Relaxed structures from a DFT study of the (10-14) twin boundary in corundum Al2O3

They can include metastable forms and reference structures, such as a clean host or a free molecule. Learned potentials proposed many of the starting structures, and made any amorphous part.

One form of the boundary (48 Al and 72 O atoms), relaxed in r2SCAN:
120
Lattice="4.7595 0 0 0 6.9977 0 0 -3.3364 30.8349" pbc="T T T"
Al 1.191 2.81 0.233
Al 1.189 6.309 0.233
O 1.917 1.122 0.489
O 0.462 4.621 0.489
O 4.493 0.131 1.278
O 2.646 3.629 1.278
O 0.465 2.639 2.059
O 1.915 6.138 2.059
Al 1.192 0.954 2.31
Al 1.187 4.453 2.31
Al 3.571 3.066 2.79
Al 3.568 6.565 2.79
O 2.838 1.379 3.039
O 4.301 4.878 3.039
O 0.26 0.408 3.833
O 2.12 3.907 3.833
O 4.28 2.891 4.598
O 2.859 6.39 4.598
Al 3.569 1.199 4.903
Al 3.571 4.698 4.903
Al 1.193 -0.163 5.289
Al 1.186 3.335 5.289
O 1.914 1.659 5.552
O 0.465 5.158 5.552
O 4.46 0.631 6.505
O 2.68 4.13 6.505
O 1.863 -0.321 6.975
O 0.517 3.178 6.975
Al 1.188 1.532 7.379
Al 1.192 5.03 7.379
Al 3.401 -0.168 7.962
Al 3.738 3.331 7.962
O 2.816 1.633 8.201
O 4.323 5.132 8.201
O 0.259 2.378 9.102
O 2.12 5.877 9.102
O 4.298 0.011 9.747
O 2.842 3.51 9.747
Al 3.582 1.693 10.079
Al 3.557 5.192 10.079
Al 1.182 -0.471 10.531
Al 1.198 3.028 10.531
O 1.938 1.223 10.795
O 0.442 4.722 10.795
O 4.489 2.225 11.607
O 2.65 5.723 11.607
O 0.452 -0.284 12.349
O 1.927 3.215 12.349
Al 1.189 1.401 12.624
Al 1.191 4.9 12.624
Al 3.568 -0.716 13.105
Al 3.571 2.783 13.105
O 2.836 0.97 13.364
O 4.304 4.469 13.364
O 0.272 1.96 14.142
O 2.108 5.458 14.142
O 4.3 -0.544 14.919
O 2.839 2.955 14.919
Al 3.569 1.142 15.182
Al 3.57 4.641 15.182
Al 1.19 -0.98 15.653
Al 1.19 2.519 15.653
O 1.92 0.706 15.916
O 0.459 4.205 15.916
O 2.652 -1.797 16.693
O 4.488 1.702 16.693
O 0.456 -0.808 17.471
O 1.924 2.691 17.471
Al 1.189 0.879 17.73
Al 1.191 4.377 17.73
Al 3.568 -1.239 18.211
Al 3.571 2.26 18.211
O 2.832 0.446 18.486
O 4.307 3.945 18.486
O 2.109 -2.062 19.227
O 0.27 1.437 19.227
O 4.318 -1.061 20.04
O 2.821 2.438 20.04
Al 3.561 0.633 20.303
Al 3.578 4.132 20.303
Al 1.202 -1.53 20.755
Al 1.177 1.968 20.755
O 1.918 0.152 21.088
O 0.462 3.651 21.088
O 2.639 -2.216 21.733
O 4.5 1.283 21.733
O 0.436 -1.47 22.634
O 1.943 2.029 22.634
Al 1.021 0.33 22.873
Al 1.359 3.829 22.873
Al 3.568 -1.369 23.455
Al 3.572 2.13 23.455
O 4.243 0.483 23.86
O 2.897 3.982 23.86
O 2.08 -0.469 24.33
O 0.3 3.03 24.33
O 4.294 -1.497 25.283
O 2.845 2.002 25.283
Al 3.573 0.326 25.546
Al 3.566 3.825 25.546
Al 1.189 -1.036 25.932
Al 1.191 2.462 25.932
O 1.9 -2.728 26.237
O 0.479 0.771 26.237
O 2.639 -0.245 27.001
O 4.5 3.253 27.001
O 0.458 -1.216 27.796
O 1.922 2.282 27.796
Al 1.192 -2.903 28.045
Al 1.188 0.596 28.045
Al 3.572 -0.792 28.524
Al 3.567 2.707 28.524
O 2.845 -2.477 28.776
O 4.294 1.022 28.776
O 2.113 0.032 29.557
O 0.267 3.531 29.557
O 4.297 -0.96 30.346
O 2.842 2.539 30.346
Al 3.571 -2.648 30.602
Al 3.569 0.851 30.602

One form of the boundary (52 Al and 78 O atoms), relaxed in r2SCAN:
130
Lattice="4.7595 0 0 0 6.9977 0 1.5579 -0.3963 35.3424" pbc="T T T"
O 0.922 1.75 0.002
O 3.838 5.248 -0.002
O 3.111 0.758 0.784
O 1.649 4.257 0.78
Al 2.38 2.569 1.039
Al 2.38 6.068 1.044
Al 4.762 1.191 1.513
Al 4.758 4.693 1.508
O 4.031 3.004 1.774
O 0.727 6.502 1.769
O 1.461 2.016 2.549
O 3.303 5.501 2.548
O 4.031 1.021 3.345
O 0.736 4.52 3.34
Al 4.755 2.843 3.584
Al 4.759 6.324 3.587
Al 2.386 1.473 4.07
Al 2.382 4.937 4.08
O 1.655 6.761 4.315
O 3.122 3.266 4.356
O 0.938 2.276 5.07
O 3.804 5.752 5.08
O 3.125 1.303 5.94
O 1.593 4.746 5.979
Al 2.349 6.597 6.159
Al 2.351 3.077 6.279
Al 4.847 1.601 6.489
Al 4.693 5.317 6.62
O 0.744 -0.014 6.809
O 3.944 3.52 7.067
O 3.323 6.139 7.56
O 1.297 2.425 7.655
Al 4.876 3.225 8.687
O 4.959 4.881 9.132
Al 3.753 6.152 9.211
O 4.136 2.277 9.953
O 2.346 5.921 10.155
O 1.563 3.266 10.72
O 4.695 6.87 10.672
Al 0.915 5.019 10.897
Al 0.727 1.569 11.07
Al 3.169 2.899 11.438
Al 3.148 6.411 11.672
O 2.382 1.098 11.762
O 3.957 4.57 11.765
O 4.587 2.071 12.566
O 1.698 5.561 12.572
O 2.416 3.064 13.351
O 3.887 6.589 13.366
Al 3.139 1.299 13.614
Al 3.161 4.716 13.603
Al 0.77 2.638 14.076
Al 0.783 6.122 14.076
O 1.499 0.823 14.333
O 4.804 4.32 14.345
O 4.076 1.822 15.12
O 2.24 5.307 15.116
O 1.506 2.804 15.903
O 4.811 6.303 15.901
Al 0.778 0.993 16.158
Al 0.78 4.492 16.163
Al 3.156 2.372 16.634
Al 3.159 5.871 16.627
O 2.429 0.559 16.887
O 3.888 4.059 16.892
O 4.616 1.55 17.67
O 1.702 5.051 17.672
O 2.43 2.542 18.451
O 3.888 6.042 18.456
Al 3.158 0.73 18.715
Al 3.161 4.23 18.708
Al 5.538 2.11 19.179
Al 5.539 5.609 19.185
O 1.506 0.298 19.442
O 4.812 3.798 19.44
O 4.077 1.295 20.226
O 2.241 4.779 20.222
O 1.513 2.281 20.998
O 4.818 5.778 21.01
Al 5.534 0.48 21.266
Al 5.548 3.963 21.266
Al 3.156 1.885 21.739
Al 3.179 5.303 21.729
O 2.43 0.013 21.977
O 3.901 3.537 21.992
O 4.62 1.04 22.771
O 1.731 4.53 22.777
O 2.361 2.031 23.578
O 3.935 5.503 23.58
Al 3.17 0.191 23.671
Al 3.149 3.702 23.904
Al 5.59 5.032 24.272
Al 5.403 1.583 24.445
O 4.754 3.335 24.622
O 1.622 -0.269 24.671
O 3.972 0.68 25.187
O 2.182 4.324 25.39
Al 2.564 0.449 26.131
O 1.359 1.721 26.211
Al 1.441 3.377 26.656
O 5.021 4.176 27.687
O 2.994 0.462 27.782
O 2.373 3.081 28.275
O 5.574 6.616 28.533
Al 1.624 1.284 28.722
Al 1.47 5 28.854
Al 3.966 3.525 29.063
Al 3.969 0.004 29.184
O 4.724 1.855 29.364
O 3.192 5.298 29.402
O 2.513 0.849 30.263
O 5.38 4.326 30.273
O 4.662 -0.16 31.027
O 3.195 3.335 30.987
Al 3.936 1.664 31.263
Al 3.932 5.128 31.273
Al 1.558 0.278 31.755
Al 1.563 3.758 31.758
O 5.582 2.081 32.002
O 2.286 5.581 31.998
O 3.015 1.1 32.794
O 4.856 4.586 32.793
O 5.59 0.1 33.574
O 2.287 3.598 33.569
Al 1.559 1.909 33.835
Al 1.556 5.41 33.829
Al 3.937 0.533 34.299
Al 3.938 4.033 34.303
O 4.669 2.345 34.563
O 3.207 5.844 34.559

One form of the boundary (48 Al and 72 O atoms), relaxed in r2SCAN:
120
Lattice="4.7595 0 0 0 6.9977 0 0.5289 2.3448 33.1833" pbc="T T T"
O 3.837 1.749 0
O 0.923 5.248 0
O 1.649 0.757 0.783
O 3.11 4.257 0.782
Al 2.38 2.569 1.042
Al 2.381 6.068 1.04
Al 4.758 1.193 1.511
Al 4.762 4.69 1.51
O 0.727 3.002 1.77
O 4.033 6.502 1.771
O 1.46 5.508 2.548
O 3.301 2.008 2.55
O 0.729 1.021 3.346
O 4.031 4.52 3.339
Al 4.755 2.832 3.591
Al 4.762 6.333 3.59
Al 2.376 1.454 4.072
Al 2.383 4.95 4.065
O 1.647 3.258 4.319
O 3.114 6.763 4.326
O 3.797 2.267 5.087
O 0.954 5.769 5.081
O 3.148 4.773 5.934
O 1.619 1.259 5.971
Al 2.342 3.102 6.186
Al 2.42 6.586 6.177
Al 4.689 1.751 6.578
Al 4.833 5.203 6.563
O 0.728 3.484 6.853
O 4.014 7.015 6.92
O 1.432 5.876 7.618
O 3.326 2.575 7.65
Al 1.759 6.21 9.231
Al 3.189 2.184 9.284
O 2.125 0.848 9.479
O 2.81 5.215 10.225
O 4.612 1.951 10.28
O 0.631 6.227 10.776
O 2.26 2.843 10.921
Al 1.338 1.132 11.089
Al 1.515 4.477 11.337
Al 3.804 5.884 11.618
Al 3.826 2.387 11.831
O 4.598 4.083 11.972
O 3.054 7.555 11.994
O 0.538 1.562 12.744
O 2.392 5.064 12.794
O 4.59 6.055 13.522
O 3.106 2.577 13.558
Al 3.851 4.281 13.809
Al 3.824 7.704 13.786
Al 1.451 2.109 14.271
Al 1.459 5.633 14.288
O 0.731 3.809 14.534
O 2.186 7.311 14.547
O 4.752 1.296 15.304
O 2.919 4.813 15.321
O 2.18 2.293 16.095
O 0.725 5.795 16.1
Al 1.455 3.978 16.35
Al 1.455 7.484 16.367
Al 3.834 1.859 16.816
Al 3.834 5.364 16.833
O 4.563 3.547 17.084
O 3.108 7.049 17.088
O 2.369 4.53 17.862
O 0.536 8.047 17.879
O 3.102 2.031 18.637
O 4.558 5.533 18.649
Al 3.829 3.709 18.896
Al 3.838 7.233 18.912
Al 1.464 1.639 19.398
Al 1.437 5.062 19.374
O 2.182 6.766 19.625
O 0.699 3.288 19.662
O 2.896 4.279 20.39
O 4.75 7.78 20.44
O 2.234 1.788 21.189
O 0.69 5.259 21.212
Al 1.462 6.956 21.353
Al 1.485 3.459 21.565
Al 3.774 4.865 21.846
Al 3.95 8.211 22.094
O 3.029 6.5 22.263
O 4.657 3.116 22.407
O 0.677 7.392 22.903
O 2.478 4.128 22.959
O 3.163 8.495 23.704
Al 2.1 7.159 23.899
Al 3.53 3.133 23.953
O 1.962 6.768 25.533
O 3.856 3.466 25.565
O 1.275 2.328 26.264
O 4.561 5.859 26.33
Al 0.455 4.14 26.62
Al 0.599 7.592 26.605
Al 2.868 2.756 27.007
Al 2.946 6.24 26.997
O 2.141 4.569 27.25
O 3.67 8.083 27.212
O 4.335 3.574 28.103
O 1.492 7.075 28.096
O 2.175 2.58 28.858
O 3.641 6.084 28.864
Al 2.906 4.392 29.118
Al 2.912 7.888 29.111
Al 0.526 3.01 29.594
Al 0.534 6.511 29.592
O 1.258 4.823 29.844
O 4.559 8.321 29.838
O 3.828 3.834 30.635
O 1.987 7.334 30.633
O 1.256 2.841 31.413
O 4.561 6.341 31.414
Al 0.526 4.652 31.673
Al 0.531 8.15 31.672
Al 2.907 3.274 32.143
Al 2.909 6.773 32.142
O 2.178 5.086 32.401
O 3.639 8.585 32.4

One form of the boundary (100 Al and 150 O atoms), relaxed in r2SCAN:
250
Lattice="4.7595 -6.9977 0 4.7595 6.9977 0 2.8178 3.092 33.0802" pbc="T T T"
Al 5.949 -4.196 0.244
Al 1.187 -0.679 0.229
Al 5.947 -0.68 0.238
Al 5.945 2.797 0.236
O 5.22 -5.879 0.499
O 1.918 -2.372 0.491
O 6.682 -2.37 0.503
O 5.22 1.117 0.493
O 4.494 -3.372 1.271
O 2.647 0.13 1.278
O 7.414 0.134 1.287
O 4.486 3.631 1.26
O 5.217 -0.857 2.065
O 1.925 2.631 2.055
O 6.679 2.634 2.055
O 5.219 6.142 2.064
Al 5.953 -2.536 2.309
Al 1.205 0.936 2.339
Al 5.957 4.463 2.283
Al 5.966 0.932 2.353
Al 3.581 -3.944 2.777
Al 3.575 -0.418 2.79
Al 8.329 -0.408 2.82
Al 3.56 3.075 2.764
O 2.86 -2.108 3.026
O 4.293 1.377 3.036
O 4.33 -5.611 3.077
O 7.588 -2.102 3.074
O 5.059 -3.098 3.799
O 4.986 3.893 3.754
O 6.884 0.345 3.853
O 2.138 0.374 3.86
O 9.099 -0.587 4.643
O 2.825 2.916 4.637
O 7.587 2.877 4.565
O 4.358 -0.615 4.729
Al 3.564 -2.299 4.82
Al 3.593 4.732 4.85
Al 3.614 1.245 4.851
Al 8.384 1.221 4.927
Al 5.899 3.292 5.17
Al 5.929 -3.638 5.342
Al 1.214 -0.177 5.429
Al 6.026 -0.113 5.538
O 6.617 5.016 5.5
O 5.208 1.706 5.552
O 5.286 -5.351 5.741
O 6.891 -1.956 5.931
O 4.503 -2.987 6.198
O 7.432 0.776 6.328
O 2.738 0.733 6.361
O 4.492 4.186 6.382
O 5.438 6.651 7.318
O 5.378 -0.092 7.437
Al 5.878 4.925 7.46
Al 7.852 -2.645 7.625
O 2.888 -1.616 7.632
Al 3.675 -0.128 7.587
Al 3.669 -3.121 7.665
Al 1.405 1.289 7.653
Al 6.535 1.274 7.768
O 6.807 3.08 7.847
O 6.779 -4.028 7.863
O 4.626 4.304 8.8
O 2.807 0.589 8.949
O 4.628 -3.019 9.05
O 7.553 0.549 8.994
O 7.003 -1.967 9.435
O 5.382 -5.523 9.475
O 5.376 1.634 9.528
Al 6.136 -3.727 9.733
Al 6.264 -0.309 9.936
Al 6.124 3.303 9.878
O 6.83 5.045 9.888
Al 6.219 6.735 10.038
Al 8.541 1.131 10.349
Al 3.824 1.189 10.366
Al 3.79 4.656 10.403
Al 3.763 -2.371 10.476
O 4.565 -0.667 10.553
O 3.023 2.842 10.579
O 9.291 -0.66 10.657
O 7.758 2.792 10.672
O 5.264 -3.193 11.424
O 5.198 3.791 11.43
O 2.362 0.344 11.476
O 7.084 0.277 11.471
O 7.803 -2.181 12.191
O 4.528 1.314 12.192
O 9.294 1.309 12.195
O 7.852 4.818 12.268
Al 3.793 -0.475 12.498
Al 8.549 -0.492 12.476
Al 3.777 3.001 12.462
Al 8.557 2.978 12.471
Al 6.158 -2.629 12.927
Al 6.172 0.879 12.949
Al 6.167 4.368 12.935
Al 1.409 0.888 12.965
O 5.434 -0.932 13.202
O 2.146 2.567 13.206
O 6.899 2.566 13.209
O 5.444 6.061 13.201
O 4.715 -3.453 13.99
O 2.869 0.066 14.001
O 7.632 0.06 13.994
O 4.705 3.558 13.978
O 6.899 -2.447 14.762
O 5.438 1.051 14.765
O 10.199 1.05 14.768
O 6.895 4.545 14.773
Al 6.17 -4.254 15.028
Al 6.17 -0.764 15.027
Al 6.169 2.74 15.027
Al 6.171 6.23 15.03
Al 3.791 0.618 15.508
Al 8.55 0.614 15.503
Al 3.789 4.117 15.494
Al 8.549 4.116 15.495
O 4.519 -1.196 15.757
O 3.059 2.306 15.76
O 7.819 2.302 15.76
O 4.52 5.802 15.759
O 5.247 -3.701 16.538
O 7.09 -0.204 16.542
O 5.246 3.296 16.538
O 7.089 6.793 16.542
O 7.817 -2.709 17.321
O 4.518 0.79 17.32
O 9.278 0.786 17.32
O 7.818 4.288 17.323
Al 3.788 -1.024 17.585
Al 8.547 -1.025 17.586
Al 3.787 2.478 17.577
Al 8.546 2.474 17.572
Al 6.166 -3.138 18.05
Al 6.168 0.353 18.053
Al 6.166 3.856 18.053
Al 6.167 7.346 18.052
O 5.442 -1.453 18.307
O 2.137 2.042 18.312
O 6.899 2.041 18.315
O 5.437 5.539 18.318
O 7.631 -0.466 19.102
O 4.704 3.032 19.086
O 9.468 3.026 19.079
O 7.622 6.545 19.09
O 6.893 -2.969 19.88
O 5.438 0.526 19.871
O 10.191 0.525 19.875
O 6.903 4.024 19.878
Al 6.17 -1.276 20.146
Al 6.165 2.213 20.131
Al 10.927 2.204 20.115
Al 6.179 5.721 20.153
Al 3.78 0.114 20.609
Al 8.56 0.091 20.619
Al 3.788 3.584 20.604
Al 8.544 3.567 20.583
O 4.484 -1.726 20.813
O 3.043 1.783 20.885
O 7.809 1.778 20.888
O 4.534 5.273 20.889
O 9.975 2.748 21.604
O 5.253 2.815 21.61
O 7.138 -0.699 21.65
O 7.073 6.285 21.656
O 4.579 0.3 22.409
O 3.046 3.752 22.423
O 9.314 0.25 22.501
O 7.772 3.759 22.527
Al 8.574 5.463 22.604
Al 8.547 -1.564 22.677
Al 8.512 1.903 22.714
Al 3.796 1.961 22.731
Al 6.118 -3.643 23.042
Al 6.073 3.401 23.144
O 5.507 -1.953 23.192
Al 6.213 -0.211 23.203
Al 6.201 6.819 23.347
O 6.961 1.458 23.552
O 5.334 5.059 23.645
O 6.955 8.615 23.606
O 7.709 6.111 24.03
O 4.784 2.543 24.086
O 9.53 2.503 24.131
O 7.711 -1.212 24.28
O 5.53 0.012 25.233
O 5.558 7.12 25.218
Al 5.801 1.818 25.312
Al 10.932 1.803 25.428
O 9.449 4.708 25.448
Al 8.667 6.213 25.415
Al 8.662 3.22 25.493
Al 4.485 5.737 25.455
Al 6.459 -1.833 25.62
O 6.959 3.184 25.643
O 6.899 -3.559 25.762
O 7.845 -1.094 26.698
O 9.598 2.359 26.719
O 4.904 2.316 26.752
O 7.833 6.079 26.882
O 5.446 5.048 27.149
O 7.051 8.443 27.339
O 7.129 1.386 27.528
Al 6.311 3.205 27.542
O 5.72 -1.924 27.58
Al 11.123 3.269 27.651
Al 6.407 6.73 27.738
Al 6.438 -0.2 27.91
Al 8.744 -1.64 28.23
Al 8.723 1.847 28.229
Al 3.953 1.871 28.154
Al 8.772 5.391 28.261
O 9.512 0.176 28.443
O 3.237 3.679 28.437
O 7.979 3.707 28.351
O 4.75 0.215 28.515
O 5.453 2.747 29.227
O 10.199 2.718 29.22
O 7.351 -0.801 29.326
O 7.278 6.19 29.281
O 8.044 1.715 30.044
O 4.749 5.194 30.006
O 8.007 8.703 30.004
O 9.477 5.2 30.055
Al 8.776 0.017 30.316
Al 4.008 3.5 30.26
Al 8.761 3.51 30.29
Al 8.756 7.036 30.304
Al 6.371 2.16 30.727
Al 11.132 2.156 30.741
Al 6.379 -1.371 30.798
Al 6.384 5.628 30.771
O 7.118 -3.05 31.016
O 5.658 0.459 31.026
O 10.412 0.461 31.026
O 7.12 3.949 31.016
O 7.851 -0.539 31.821
O 4.923 2.958 31.793
O 9.69 2.962 31.802
O 7.843 6.464 31.809
O 7.116 1.975 32.587
O 5.654 5.462 32.577
O 10.419 5.464 32.589
O 7.117 8.971 32.581
Al 6.392 0.295 32.844
Al 6.39 3.772 32.842
Al 6.387 7.288 32.836
Al 11.15 3.771 32.852

The boundary's supercell (96 Al and 144 O atoms), relaxed in r2SCAN:
240
Lattice="4.7595 6.9977 0 -4.7595 6.9977 0 0 -3.3364 30.8349" pbc="T T T"
Al 1.191 2.811 0.233
Al -3.571 6.309 0.233
Al 1.189 6.309 0.233
Al 1.191 9.808 0.233
O 0.462 4.621 0.489
O -2.842 8.12 0.489
O 1.917 8.12 0.489
O 0.463 11.619 0.489
O -2.113 3.63 1.279
O -0.267 7.128 1.279
O 4.493 7.128 1.278
O -2.113 10.627 1.278
O 0.465 2.64 2.06
O -2.844 6.138 2.06
O 1.915 6.138 2.06
O 0.465 9.637 2.059
Al 1.188 4.453 2.311
Al -3.567 7.952 2.311
Al 1.192 7.952 2.311
Al 1.188 11.451 2.311
Al -1.188 3.066 2.791
Al -1.191 6.565 2.791
Al 3.568 6.565 2.79
Al -1.188 10.064 2.79
O -0.458 4.878 3.04
O -1.921 8.377 3.04
O 2.838 8.377 3.04
O -0.458 11.876 3.04
O 0.26 0.408 3.834
O -2.639 3.907 3.834
O 2.121 3.907 3.834
O 0.26 7.406 3.834
O -0.479 2.891 4.599
O -1.9 6.39 4.599
O 2.86 6.39 4.599
O -0.479 9.889 4.599
Al -1.189 4.698 4.904
Al -1.19 8.197 4.904
Al 3.569 8.197 4.904
Al -1.188 11.696 4.904
Al 1.187 3.336 5.29
Al -3.566 6.835 5.29
Al 1.194 6.835 5.29
Al 1.187 10.334 5.29
O 0.465 5.158 5.553
O -2.845 8.657 5.553
O 1.915 8.657 5.553
O 0.466 12.156 5.553
O -0.299 0.632 6.505
O -2.08 4.131 6.505
O 2.68 4.131 6.505
O -0.299 7.629 6.505
O 0.517 3.178 6.976
O -2.896 6.678 6.976
O 1.863 6.677 6.976
O 0.517 10.176 6.976
Al 1.188 1.532 7.381
Al -3.568 5.032 7.381
Al 1.192 5.031 7.381
Al 1.188 8.53 7.381
Al -1.021 3.331 7.963
Al -1.358 6.83 7.963
Al 3.401 6.83 7.962
Al -1.021 10.329 7.962
O -0.437 5.132 8.202
O -1.942 8.631 8.202
O 2.817 8.63 8.202
O -0.437 12.13 8.202
O 0.26 2.377 9.103
O -2.64 5.876 9.102
O 2.119 5.876 9.103
O 0.26 9.375 9.103
O -0.462 0.01 9.748
O -1.917 3.509 9.748
O 2.842 3.509 9.748
O -0.463 7.008 9.748
Al -1.177 1.692 10.08
Al -1.202 5.191 10.08
Al 3.557 5.191 10.08
Al -1.177 8.69 10.08
Al 1.199 3.028 10.532
Al -3.578 6.526 10.532
Al 1.181 6.526 10.532
Al 1.199 10.025 10.532
O 0.442 4.721 10.796
O -2.821 8.22 10.796
O 1.938 8.22 10.796
O 0.442 11.719 10.796
O -0.27 2.224 11.608
O -2.109 5.723 11.608
O 2.65 5.723 11.608
O -0.27 9.222 11.608
O 0.452 -0.284 12.349
O -2.832 3.215 12.35
O 1.928 3.215 12.35
O 0.452 6.714 12.35
Al 1.189 1.401 12.624
Al -3.569 4.9 12.624
Al 1.191 4.9 12.624
Al 1.189 8.399 12.624
Al -1.189 2.783 13.105
Al -1.192 6.281 13.105
Al 3.568 6.281 13.105
Al -1.188 9.78 13.105
O -0.456 4.469 13.364
O -1.924 7.968 13.364
O 2.836 7.968 13.364
O -0.456 11.467 13.364
O 0.272 1.96 14.143
O -2.651 5.458 14.143
O 2.108 5.458 14.143
O 0.272 8.957 14.143
O -0.46 -0.544 14.919
O -1.92 2.955 14.919
O 2.839 2.955 14.919
O -0.459 6.454 14.919
Al -1.19 1.143 15.182
Al -1.19 4.641 15.182
Al 3.57 4.641 15.182
Al -1.19 8.14 15.182
Al 1.19 2.519 15.653
Al -3.57 6.018 15.653
Al 1.19 6.018 15.653
Al 1.19 9.517 15.653
O 0.459 4.205 15.916
O -2.839 7.704 15.916
O 1.92 7.704 15.916
O 0.46 11.203 15.916
O -0.272 1.702 16.692
O -2.108 5.201 16.692
O 2.651 5.201 16.692
O -0.272 8.699 16.692
O 0.456 -0.807 17.47
O -2.836 2.691 17.47
O 1.924 2.691 17.47
O 0.456 6.19 17.47
Al 1.188 0.879 17.73
Al -3.568 4.378 17.73
Al 1.192 4.378 17.73
Al 1.189 7.877 17.73
Al -1.189 2.261 18.211
Al -1.191 5.759 18.211
Al 3.569 5.759 18.211
Al -1.189 9.258 18.211
O -0.452 3.946 18.485
O -1.928 7.444 18.485
O 2.832 7.444 18.485
O -0.452 10.943 18.485
O 0.27 1.437 19.227
O -2.65 4.936 19.227
O 2.109 4.936 19.227
O 0.27 8.435 19.227
O -0.442 -1.06 20.039
O -1.938 2.439 20.039
O 2.821 2.439 20.039
O -0.442 5.938 20.039
Al -1.199 0.634 20.303
Al -1.181 4.133 20.302
Al 3.578 4.133 20.303
Al -1.199 7.631 20.303
Al 1.177 1.969 20.755
Al -3.557 5.468 20.755
Al 1.202 5.468 20.755
Al 1.177 8.967 20.755
O 0.463 3.651 21.087
O -2.842 7.15 21.087
O 1.917 7.15 21.087
O 0.462 10.649 21.087
O -0.26 1.284 21.732
O -2.119 4.783 21.732
O 2.64 4.783 21.733
O -0.26 8.282 21.732
O 0.437 -1.471 22.633
O -2.817 2.029 22.633
O 1.942 2.028 22.633
O 0.437 5.527 22.633
Al 1.021 0.33 22.873
Al -3.401 3.829 22.873
Al 1.358 3.829 22.872
Al 1.021 7.328 22.872
Al -1.188 2.129 23.454
Al -1.192 5.628 23.454
Al 3.568 5.627 23.454
Al -1.188 9.127 23.454
O -0.517 0.483 23.859
O -1.863 3.982 23.859
O 2.896 3.981 23.859
O -0.517 7.481 23.859
O 0.299 3.03 24.329
O -2.68 6.529 24.329
O 2.08 6.528 24.33
O 0.299 10.027 24.33
O -0.466 -1.497 25.282
O -1.915 2.002 25.282
O 2.845 2.002 25.282
O -0.465 5.501 25.282
Al -1.187 0.325 25.545
Al -1.194 3.824 25.545
Al 3.566 3.824 25.545
Al -1.187 7.323 25.545
Al 1.188 -1.037 25.931
Al -3.569 2.462 25.931
Al 1.19 2.462 25.931
Al 1.189 5.961 25.931
O 0.479 0.77 26.236
O -2.86 4.269 26.236
O 1.9 4.269 26.236
O 0.479 7.768 26.236
O -0.26 3.253 27.001
O -2.121 6.752 27.001
O 2.639 6.752 27.001
O -0.26 10.251 27.001
O 0.458 -1.217 27.795
O -2.838 2.282 27.795
O 1.921 2.282 27.795
O 0.458 5.781 27.795
Al 1.188 0.595 28.044
Al -3.568 4.094 28.044
Al 1.191 4.094 28.044
Al 1.188 7.593 28.044
Al -1.188 -0.792 28.524
Al -1.192 2.707 28.524
Al 3.567 2.707 28.524
Al -1.188 6.206 28.524
O -0.465 1.022 28.775
O -1.915 4.521 28.775
O 2.844 4.521 28.775
O -0.465 8.019 28.775
O 2.113 0.032 29.556
O -4.493 3.531 29.556
O 0.267 3.531 29.556
O 2.113 7.029 29.556
O -0.463 -0.96 30.346
O -1.917 2.539 30.346
O 2.842 2.539 30.346
O -0.462 6.038 30.346
Al -1.191 0.851 30.602
Al -1.189 4.35 30.602
Al 3.571 4.35 30.602
Al -1.191 7.848 30.602
